Relaxed structures from a DFT study of the reaction GeH4(g) → GeH3* + H* (dissociative adsorption; GeH3 goes to the Sn atom and H to the Ge atom) at neighbouring atoms of two dimers in one row (bare Ge and bare Sn) on clean Ge(001)-2×1

They can include metastable forms and reference structures, such as a clean host or a free molecule. Learned potentials proposed many of the starting structures, and made any amorphous part.

A slab (Ge112H36Sn), relaxed in r2SCAN+rVV10 with the first 64 atoms held:
149
Lattice="16.001 0 0 0 16.001 0 0 0 25" pbc="T T F"
H 2 0.829 6
H 6 0.829 6
H 10.001 0.829 6
H 14.001 0.829 6
H 2 3.171 6
H 6 3.171 6
H 10.001 3.171 6
H 14.001 3.171 6
H 2 4.829 6
H 6 4.829 6
H 10.001 4.829 6
H 14.001 4.829 6
H 2 7.171 6
H 6 7.171 6
H 10.001 7.171 6
H 14.001 7.171 6
H 2 8.83 6
H 6 8.83 6
H 10.001 8.83 6
H 14.001 8.83 6
H 2 11.172 6
H 6 11.172 6
H 10.001 11.172 6
H 14.001 11.172 6
H 2 12.83 6
H 6 12.83 6
H 10.001 12.83 6
H 14.001 12.83 6
H 2 15.172 6
H 6 15.172 6
H 10.001 15.172 6
H 14.001 15.172 6
Ge 2 2 7
Ge 6 2 7
Ge 10.001 2 7
Ge 14.001 2 7
Ge 2 6 7
Ge 6 6 7
Ge 10.001 6 7
Ge 14.001 6 7
Ge 2 10.001 7
Ge 6 10.001 7
Ge 10.001 10.001 7
Ge 14.001 10.001 7
Ge 2 14.001 7
Ge 6 14.001 7
Ge 10.001 14.001 7
Ge 14.001 14.001 7
Ge 0 2 8.414
Ge 4 2 8.414
Ge 8.001 2 8.414
Ge 12.001 2 8.414
Ge 0 6 8.414
Ge 4 6 8.414
Ge 8.001 6 8.414
Ge 12.001 6 8.414
Ge 0 10.001 8.414
Ge 4 10.001 8.414
Ge 8.001 10.001 8.414
Ge 12.001 10.001 8.414
Ge 0 14.001 8.414
Ge 4 14.001 8.414
Ge 8.001 14.001 8.414
Ge 12.001 14.001 8.414
Ge 4.062 0.003 9.82
Ge 7.992 -0.001 9.829
Ge 12.058 -0.001 9.828
Ge 15.988 0.002 9.823
Ge 4.011 4 9.824
Ge 7.935 4.001 9.824
Ge 12.014 3.996 9.819
Ge 15.936 4 9.823
Ge 4.061 7.999 9.819
Ge 7.991 8.002 9.827
Ge 12.058 8.002 9.825
Ge 15.988 8 9.822
Ge 4.019 12 9.827
Ge 7.94 12 9.827
Ge 12.015 12.002 9.82
Ge 15.939 12.001 9.821
Ge 2.033 0.002 11.142
Ge 1.965 4.002 11.144
Ge 9.972 3.991 11.136
Ge 2.033 8.001 11.142
Ge 1.969 11.999 11.142
Ge 9.977 11.996 11.144
Ge 10.033 8.011 11.16
Ge 10.033 15.984 11.167
Ge 6.027 0.007 11.322
Ge 14.031 0.004 11.324
Ge 5.965 4.005 11.33
Ge 13.967 3.999 11.325
Ge 6.025 7.997 11.32
Ge 14.03 7.997 11.32
Ge 5.974 12 11.338
Ge 13.971 12.003 11.321
Ge 1.997 2.001 12.534
Ge 9.994 1.997 12.543
Ge 1.995 6.003 12.534
Ge 9.996 5.988 12.517
Ge 1.996 10 12.535
Ge 1.999 14 12.529
Ge 9.99 10.021 12.552
Ge 9.997 13.972 12.558
Ge 5.997 2.006 12.789
Ge 13.995 2.002 12.788
Ge 5.997 6.005 12.792
Ge 13.986 5.998 12.781
Ge 5.995 9.985 12.786
Ge 13.994 9.999 12.77
Ge 5.996 14.016 12.783
Ge 14.004 14.006 12.778
Ge 3.911 1.874 14.128
Ge 11.911 1.88 14.133
Ge 0.081 2.129 14.126
Ge 8.073 2.166 14.142
Ge 0.07 5.863 14.118
Ge 8.105 5.86 14.092
Ge 3.907 6.133 14.132
Ge 11.902 6.137 14.12
Ge 3.91 9.869 14.13
Ge 11.924 9.869 14.123
Ge 0.071 10.138 14.114
Ge 8.08 10.093 14.116
Ge 0.085 13.873 14.12
Ge 8.067 13.929 14.133
Ge 3.912 14.136 14.124
Ge 11.931 14.128 14.129
Ge 0.982 0.001 14.911
Ge 8.988 0.047 14.893
Ge 3.007 4.002 14.915
Ge 11.006 4.01 14.915
Ge 0.946 8 14.896
Ge 3.014 12.004 14.909
Ge 8.958 7.975 14.981
Ge 11.107 11.999 14.969
Ge 3.372 0.002 15.74
Ge 11.371 0.004 15.732
Ge 0.615 4.001 15.738
Ge 8.616 4.032 15.739
Ge 3.323 8.003 15.73
Ge 0.619 12.001 15.732
Ge 11.404 8.001 15.758
Sn 8.561 12 15.986
H 6.181 6.68 16.816
H 8.305 7.959 16.845
H 6.168 9.212 16.872
Ge 6.814 7.937 17.38
H 6.938 7.904 18.894

A slab (Ge112H36Sn), relaxed in r2SCAN+rVV10 with the first 64 atoms held:
149
Lattice="16.001 0 0 0 16.001 0 0 0 25" pbc="T T F"
H 2 0.829 6
H 6 0.829 6
H 10.001 0.829 6
H 14.001 0.829 6
H 2 3.171 6
H 6 3.171 6
H 10.001 3.171 6
H 14.001 3.171 6
H 2 4.829 6
H 6 4.829 6
H 10.001 4.829 6
H 14.001 4.829 6
H 2 7.171 6
H 6 7.171 6
H 10.001 7.171 6
H 14.001 7.171 6
H 2 8.83 6
H 6 8.83 6
H 10.001 8.83 6
H 14.001 8.83 6
H 2 11.172 6
H 6 11.172 6
H 10.001 11.172 6
H 14.001 11.172 6
H 2 12.83 6
H 6 12.83 6
H 10.001 12.83 6
H 14.001 12.83 6
H 2 15.172 6
H 6 15.172 6
H 10.001 15.172 6
H 14.001 15.172 6
Ge 2 2 7
Ge 6 2 7
Ge 10.001 2 7
Ge 14.001 2 7
Ge 2 6 7
Ge 6 6 7
Ge 10.001 6 7
Ge 14.001 6 7
Ge 2 10.001 7
Ge 6 10.001 7
Ge 10.001 10.001 7
Ge 14.001 10.001 7
Ge 2 14.001 7
Ge 6 14.001 7
Ge 10.001 14.001 7
Ge 14.001 14.001 7
Ge 0 2 8.414
Ge 4 2 8.414
Ge 8.001 2 8.414
Ge 12.001 2 8.414
Ge 0 6 8.414
Ge 4 6 8.414
Ge 8.001 6 8.414
Ge 12.001 6 8.414
Ge 0 10.001 8.414
Ge 4 10.001 8.414
Ge 8.001 10.001 8.414
Ge 12.001 10.001 8.414
Ge 0 14.001 8.414
Ge 4 14.001 8.414
Ge 8.001 14.001 8.414
Ge 12.001 14.001 8.414
Ge 4.062 0.003 9.82
Ge 7.992 -0.001 9.829
Ge 12.057 -0.001 9.828
Ge 15.988 0.002 9.823
Ge 4.012 4 9.824
Ge 7.935 4.001 9.824
Ge 12.013 3.996 9.819
Ge 15.936 4 9.823
Ge 4.061 7.998 9.82
Ge 7.991 8.002 9.828
Ge 12.057 8.002 9.825
Ge 15.988 8 9.822
Ge 4.019 12 9.827
Ge 7.94 12 9.827
Ge 12.016 12.003 9.82
Ge 15.94 12.001 9.821
Ge 2.033 0.002 11.142
Ge 1.965 4.002 11.144
Ge 9.971 3.993 11.138
Ge 2.032 8.001 11.143
Ge 1.97 12 11.142
Ge 9.978 11.998 11.143
Ge 10.032 8.011 11.16
Ge 10.032 15.985 11.167
Ge 6.027 0.007 11.323
Ge 14.031 0.004 11.324
Ge 5.966 4.005 11.331
Ge 13.966 3.998 11.324
Ge 6.025 7.997 11.321
Ge 14.03 7.997 11.32
Ge 5.974 11.999 11.339
Ge 13.971 12.003 11.321
Ge 1.997 2.001 12.534
Ge 9.995 1.998 12.543
Ge 1.995 6.003 12.535
Ge 9.994 5.99 12.52
Ge 1.997 10 12.534
Ge 9.992 10.022 12.549
Ge 1.999 14.001 12.53
Ge 9.995 13.973 12.558
Ge 5.997 2.006 12.79
Ge 13.996 2.002 12.788
Ge 5.997 6.004 12.793
Ge 13.985 5.997 12.78
Ge 5.996 9.985 12.787
Ge 13.994 9.999 12.769
Ge 5.996 14.015 12.784
Ge 14.004 14.006 12.778
Ge 3.911 1.873 14.128
Ge 11.912 1.88 14.134
Ge 0.081 2.128 14.126
Ge 8.074 2.165 14.141
Ge 0.069 5.86 14.117
Ge 8.103 5.86 14.097
Ge 3.907 6.131 14.133
Ge 11.902 6.137 14.12
Ge 3.909 9.869 14.13
Ge 11.925 9.868 14.121
Ge 0.072 10.136 14.113
Ge 8.085 10.092 14.112
Ge 0.085 13.872 14.12
Ge 8.067 13.928 14.134
Ge 3.912 14.135 14.124
Ge 11.931 14.128 14.128
Ge 0.982 0 14.912
Ge 8.988 0.046 14.893
Ge 3.007 4 14.916
Ge 11.007 4.01 14.915
Ge 0.944 7.998 14.893
Ge 3.014 12.004 14.909
Ge 8.96 7.976 14.984
Ge 11.11 11.998 14.969
Ge 3.373 0.001 15.74
Ge 11.371 0.003 15.732
Ge 0.614 3.999 15.738
Ge 8.618 4.029 15.741
Ge 3.319 8.001 15.729
Ge 0.62 11.999 15.732
Ge 11.408 8.001 15.758
Sn 8.563 11.997 15.986
H 6.14 9.181 16.735
H 8.308 7.988 16.845
H 6.22 6.657 16.924
Ge 6.812 7.98 17.369
H 6.925 8.101 18.88

A slab (Ge112H36Sn), relaxed in r2SCAN+rVV10 with the first 64 atoms held:
149
Lattice="16.001 0 0 0 16.001 0 0 0 25" pbc="T T F"
H 2 0.829 6
H 6 0.829 6
H 10.001 0.829 6
H 14.001 0.829 6
H 2 3.171 6
H 6 3.171 6
H 10.001 3.171 6
H 14.001 3.171 6
H 2 4.829 6
H 6 4.829 6
H 10.001 4.829 6
H 14.001 4.829 6
H 2 7.171 6
H 6 7.171 6
H 10.001 7.171 6
H 14.001 7.171 6
H 2 8.83 6
H 6 8.83 6
H 10.001 8.83 6
H 14.001 8.83 6
H 2 11.172 6
H 6 11.172 6
H 10.001 11.172 6
H 14.001 11.172 6
H 2 12.83 6
H 6 12.83 6
H 10.001 12.83 6
H 14.001 12.83 6
H 2 15.172 6
H 6 15.172 6
H 10.001 15.172 6
H 14.001 15.172 6
Ge 2 2 7
Ge 6 2 7
Ge 10.001 2 7
Ge 14.001 2 7
Ge 2 6 7
Ge 6 6 7
Ge 10.001 6 7
Ge 14.001 6 7
Ge 2 10.001 7
Ge 6 10.001 7
Ge 10.001 10.001 7
Ge 14.001 10.001 7
Ge 2 14.001 7
Ge 6 14.001 7
Ge 10.001 14.001 7
Ge 14.001 14.001 7
Ge 0 2 8.414
Ge 4 2 8.414
Ge 8.001 2 8.414
Ge 12.001 2 8.414
Ge 0 6 8.414
Ge 4 6 8.414
Ge 8.001 6 8.414
Ge 12.001 6 8.414
Ge 0 10.001 8.414
Ge 4 10.001 8.414
Ge 8.001 10.001 8.414
Ge 12.001 10.001 8.414
Ge 0 14.001 8.414
Ge 4 14.001 8.414
Ge 8.001 14.001 8.414
Ge 12.001 14.001 8.414
Ge 4.062 0.003 9.82
Ge 7.992 -0.001 9.829
Ge 12.057 -0.001 9.828
Ge 15.988 0.002 9.823
Ge 4.012 4 9.824
Ge 7.935 4.001 9.824
Ge 12.014 3.996 9.819
Ge 15.936 4 9.823
Ge 4.061 7.999 9.82
Ge 7.991 8.002 9.828
Ge 12.057 8.002 9.825
Ge 15.988 8 9.822
Ge 4.019 12 9.827
Ge 7.94 12 9.828
Ge 12.015 12.002 9.82
Ge 15.939 12.001 9.821
Ge 2.033 0.001 11.143
Ge 1.965 4.001 11.144
Ge 9.972 3.992 11.136
Ge 2.032 8.001 11.143
Ge 1.97 12 11.142
Ge 9.977 11.996 11.144
Ge 10.032 8.011 11.16
Ge 10.032 15.985 11.167
Ge 6.027 0.008 11.323
Ge 14.031 0.004 11.324
Ge 5.966 4.005 11.331
Ge 13.967 3.999 11.325
Ge 6.025 7.997 11.32
Ge 14.03 7.998 11.32
Ge 5.974 12 11.339
Ge 13.971 12.003 11.321
Ge 1.997 2.001 12.534
Ge 9.995 1.998 12.544
Ge 1.995 6.002 12.533
Ge 9.996 5.988 12.517
Ge 1.996 10 12.534
Ge 2 14 12.53
Ge 9.99 10.021 12.552
Ge 9.997 13.973 12.557
Ge 5.997 2.006 12.79
Ge 13.996 2.002 12.788
Ge 5.997 6.005 12.793
Ge 13.985 5.998 12.781
Ge 5.996 9.986 12.787
Ge 13.993 9.999 12.77
Ge 5.996 14.016 12.784
Ge 14.004 14.006 12.778
Ge 3.911 1.874 14.128
Ge 11.912 1.88 14.133
Ge 0.08 2.129 14.126
Ge 8.073 2.168 14.143
Ge 0.07 5.863 14.117
Ge 8.106 5.86 14.093
Ge 3.906 6.132 14.132
Ge 11.901 6.137 14.12
Ge 3.909 9.871 14.13
Ge 11.923 9.869 14.123
Ge 0.071 10.138 14.113
Ge 8.08 10.093 14.117
Ge 0.085 13.873 14.12
Ge 8.068 13.93 14.132
Ge 3.913 14.137 14.125
Ge 11.931 14.127 14.128
Ge 0.982 0.001 14.912
Ge 8.988 0.048 14.892
Ge 3.007 4.001 14.915
Ge 11.008 4.01 14.916
Ge 0.945 8.001 14.893
Ge 3.014 12.005 14.909
Ge 8.957 7.976 14.985
Ge 11.108 11.999 14.969
Ge 3.372 0.003 15.74
Ge 11.372 0.003 15.731
Ge 0.614 4.001 15.738
Ge 8.617 4.033 15.741
Ge 3.32 8.003 15.728
Ge 0.619 12.001 15.732
Ge 11.405 8.002 15.759
Sn 8.562 12.002 15.987
H 6.177 6.671 16.769
H 8.3 7.951 16.842
H 6.162 9.201 16.869
Ge 6.802 7.918 17.362
H 6.909 7.858 18.876

A slab (Ge112H38Sn), relaxed in r2SCAN+rVV10 with the first 64 atoms held:
151
Lattice="16.001 0 0 0 16.001 0 0 0 25" pbc="T T F"
H 2 0.829 6
H 6 0.829 6
H 10.001 0.829 6
H 14.001 0.829 6
H 2 3.171 6
H 6 3.171 6
H 10.001 3.171 6
H 14.001 3.171 6
H 2 4.829 6
H 6 4.829 6
H 10.001 4.829 6
H 14.001 4.829 6
H 2 7.171 6
H 6 7.171 6
H 10.001 7.171 6
H 14.001 7.171 6
H 2 8.83 6
H 6 8.83 6
H 10.001 8.83 6
H 14.001 8.83 6
H 2 11.172 6
H 6 11.172 6
H 10.001 11.172 6
H 14.001 11.172 6
H 2 12.83 6
H 6 12.83 6
H 10.001 12.83 6
H 14.001 12.83 6
H 2 15.172 6
H 6 15.172 6
H 10.001 15.172 6
H 14.001 15.172 6
Ge 2 2 7
Ge 6 2 7
Ge 10.001 2 7
Ge 14.001 2 7
Ge 2 6 7
Ge 6 6 7
Ge 10.001 6 7
Ge 14.001 6 7
Ge 2 10.001 7
Ge 6 10.001 7
Ge 10.001 10.001 7
Ge 14.001 10.001 7
Ge 2 14.001 7
Ge 6 14.001 7
Ge 10.001 14.001 7
Ge 14.001 14.001 7
Ge 0 2 8.414
Ge 4 2 8.414
Ge 8.001 2 8.414
Ge 12.001 2 8.414
Ge 0 6 8.414
Ge 4 6 8.414
Ge 8.001 6 8.414
Ge 12.001 6 8.414
Ge 0 10.001 8.414
Ge 4 10.001 8.414
Ge 8.001 10.001 8.414
Ge 12.001 10.001 8.414
Ge 0 14.001 8.414
Ge 4 14.001 8.414
Ge 8.001 14.001 8.414
Ge 12.001 14.001 8.414
Ge 4.056 0.004 9.817
Ge 7.992 0.004 9.825
Ge 12.057 0.002 9.826
Ge 15.983 0.001 9.826
Ge 4.017 4.001 9.826
Ge 7.94 3.999 9.824
Ge 12.014 3.995 9.821
Ge 15.942 3.999 9.821
Ge 4.058 7.998 9.821
Ge 7.984 8 9.822
Ge 12.046 8.001 9.824
Ge 15.986 8 9.825
Ge 4.018 12 9.829
Ge 7.955 12.001 9.825
Ge 12.019 12.001 9.823
Ge 15.94 12.001 9.824
Ge 2.029 0.001 11.143
Ge 1.97 4.001 11.144
Ge 9.974 4 11.143
Ge 2.03 7.999 11.146
Ge 1.969 11.999 11.146
Ge 10.018 8.011 11.154
Ge 9.984 11.994 11.151
Ge 10.03 15.99 11.16
Ge 6.023 0.016 11.311
Ge 5.974 4.01 11.334
Ge 13.973 3.994 11.321
Ge 6.023 7.989 11.321
Ge 14.019 8.003 11.318
Ge 5.986 11.997 11.327
Ge 13.974 12.006 11.33
Ge 14.025 15.997 11.331
Ge 2 2 12.532
Ge 10.002 2.002 12.548
Ge 1.999 5.999 12.536
Ge 9.964 5.994 12.508
Ge 1.996 9.999 12.537
Ge 9.997 10.008 12.531
Ge 1.999 14.002 12.533
Ge 10.04 13.99 12.532
Ge 5.994 2.006 12.788
Ge 14.006 2 12.79
Ge 6.016 6.001 12.807
Ge 14.014 5.997 12.77
Ge 5.989 9.989 12.777
Ge 14.003 9.994 12.78
Ge 5.977 14.019 12.759
Ge 13.988 14.006 12.8
Ge 3.909 1.876 14.129
Ge 11.927 1.856 14.148
Ge 0.089 2.126 14.128
Ge 8.07 2.183 14.145
Ge 0.086 5.869 14.132
Ge 8.124 5.895 14.116
Ge 11.902 6.017 14.061
Ge 3.917 6.135 14.129
Ge 3.912 9.869 14.129
Ge 8.092 9.95 14.066
Ge 11.894 9.999 14.073
Ge 0.082 10.129 14.13
Ge 0.082 13.871 14.123
Ge 3.912 14.138 14.129
Ge 8.079 14.054 14.051
Ge 11.895 14.094 14.125
Ge 9.039 0.104 14.916
Ge 10.957 3.947 14.942
Ge 3.012 4.008 14.915
Ge 0.983 8.001 14.919
Ge 3.021 12.003 14.91
Ge 0.986 15.997 14.914
Ge 8.714 7.945 15.306
Ge 11.209 8.001 15.328
Ge 11.428 12.028 15.362
Sn 8.76 12.008 15.555
Ge 3.377 0.005 15.746
Ge 0.619 3.996 15.744
Ge 8.573 4.04 15.748
Ge 3.375 8.001 15.745
Ge 0.63 12.004 15.737
Ge 11.416 15.976 15.74
H 8.213 7.988 16.761
H 11.765 7.97 16.762
H 12.085 11.99 16.754
H 6.138 11.933 17.752
Ge 7.65 12.075 17.91
H 7.95 13.405 18.593
H 8.162 10.939 18.788

A slab (Ge112H36Sn), relaxed in r2SCAN+rVV10 with the first 64 atoms held:
149
Lattice="16.001 0 0 0 16.001 0 0 0 25" pbc="T T F"
H 2 0.829 6
H 6 0.829 6
H 10.001 0.829 6
H 14.001 0.829 6
H 2 3.171 6
H 6 3.171 6
H 10.001 3.171 6
H 14.001 3.171 6
H 2 4.829 6
H 6 4.829 6
H 10.001 4.829 6
H 14.001 4.829 6
H 2 7.171 6
H 6 7.171 6
H 10.001 7.171 6
H 14.001 7.171 6
H 2 8.83 6
H 6 8.83 6
H 10.001 8.83 6
H 14.001 8.83 6
H 2 11.172 6
H 6 11.172 6
H 10.001 11.172 6
H 14.001 11.172 6
H 2 12.83 6
H 6 12.83 6
H 10.001 12.83 6
H 14.001 12.83 6
H 2 15.172 6
H 6 15.172 6
H 10.001 15.172 6
H 14.001 15.172 6
Ge 2 2 7
Ge 6 2 7
Ge 10.001 2 7
Ge 14.001 2 7
Ge 2 6 7
Ge 6 6 7
Ge 10.001 6 7
Ge 14.001 6 7
Ge 2 10.001 7
Ge 6 10.001 7
Ge 10.001 10.001 7
Ge 14.001 10.001 7
Ge 2 14.001 7
Ge 6 14.001 7
Ge 10.001 14.001 7
Ge 14.001 14.001 7
Ge 0 2 8.414
Ge 4 2 8.414
Ge 8.001 2 8.414
Ge 12.001 2 8.414
Ge 0 6 8.414
Ge 4 6 8.414
Ge 8.001 6 8.414
Ge 12.001 6 8.414
Ge 0 10.001 8.414
Ge 4 10.001 8.414
Ge 8.001 10.001 8.414
Ge 12.001 10.001 8.414
Ge 0 14.001 8.414
Ge 4 14.001 8.414
Ge 8.001 14.001 8.414
Ge 12.001 14.001 8.414
Ge 4.055 0.004 9.816
Ge 7.99 0.002 9.824
Ge 12.057 0.001 9.826
Ge 15.984 0.001 9.824
Ge 4.016 4 9.825
Ge 7.94 4 9.824
Ge 12.014 3.996 9.821
Ge 15.942 3.999 9.819
Ge 4.058 7.997 9.819
Ge 7.985 8.001 9.825
Ge 12.046 8.002 9.827
Ge 15.986 8 9.823
Ge 4.019 12.001 9.827
Ge 7.957 11.999 9.83
Ge 12.019 12 9.825
Ge 15.941 12.002 9.822
Ge 2.03 0.001 11.143
Ge 1.97 4.001 11.142
Ge 9.975 3.994 11.143
Ge 2.03 8.001 11.145
Ge 1.971 12.002 11.144
Ge 10.02 8.006 11.163
Ge 9.991 11.987 11.165
Ge 10.029 15.986 11.158
Ge 6.02 0.017 11.308
Ge 14.027 0 11.328
Ge 5.971 4.009 11.331
Ge 13.975 3.993 11.318
Ge 6.02 7.989 11.321
Ge 14.021 8.002 11.317
Ge 5.984 12 11.328
Ge 13.977 12.009 11.33
Ge 1.999 2.001 12.531
Ge 10 1.994 12.544
Ge 1.999 6 12.533
Ge 9.955 5.991 12.516
Ge 1.997 10.002 12.535
Ge 1.999 14.002 12.534
Ge 10.033 13.983 12.539
Ge 9.971 9.997 12.559
Ge 5.995 2.007 12.787
Ge 14.004 2.001 12.788
Ge 6.011 5.998 12.803
Ge 14.017 5.997 12.767
Ge 5.978 9.99 12.774
Ge 14.009 9.996 12.777
Ge 5.974 14.024 12.757
Ge 13.991 14.011 12.797
Ge 3.91 1.877 14.127
Ge 11.922 1.869 14.137
Ge 0.088 2.128 14.127
Ge 8.07 2.187 14.141
Ge 0.086 5.868 14.129
Ge 8.111 5.889 14.118
Ge 11.912 6.036 14.065
Ge 3.915 6.135 14.126
Ge 3.908 9.871 14.129
Ge 8.06 9.951 14.088
Ge 11.916 10.013 14.089
Ge 0.084 10.131 14.127
Ge 0.082 13.872 14.123
Ge 3.912 14.139 14.13
Ge 8.069 14.06 14.054
Ge 11.905 14.111 14.129
Ge 9.038 0.108 14.912
Ge 3.011 4.008 14.914
Ge 10.966 3.964 14.93
Ge 0.981 8 14.914
Ge 3.02 12.005 14.916
Ge 0.986 15.998 14.913
Ge 8.696 7.939 15.304
Ge 11.217 8.011 15.35
Ge 11.451 12.042 15.386
Sn 8.763 12.015 15.553
Ge 3.378 0.008 15.744
Ge 0.62 3.997 15.744
Ge 8.583 4.04 15.749
Ge 3.371 8.001 15.742
Ge 0.623 12.004 15.738
Ge 11.416 15.995 15.734
H 8.189 7.97 16.757
H 6.103 11.962 17.709
Ge 7.614 12.094 17.891
H 7.909 13.424 18.578
H 8.103 10.957 18.781
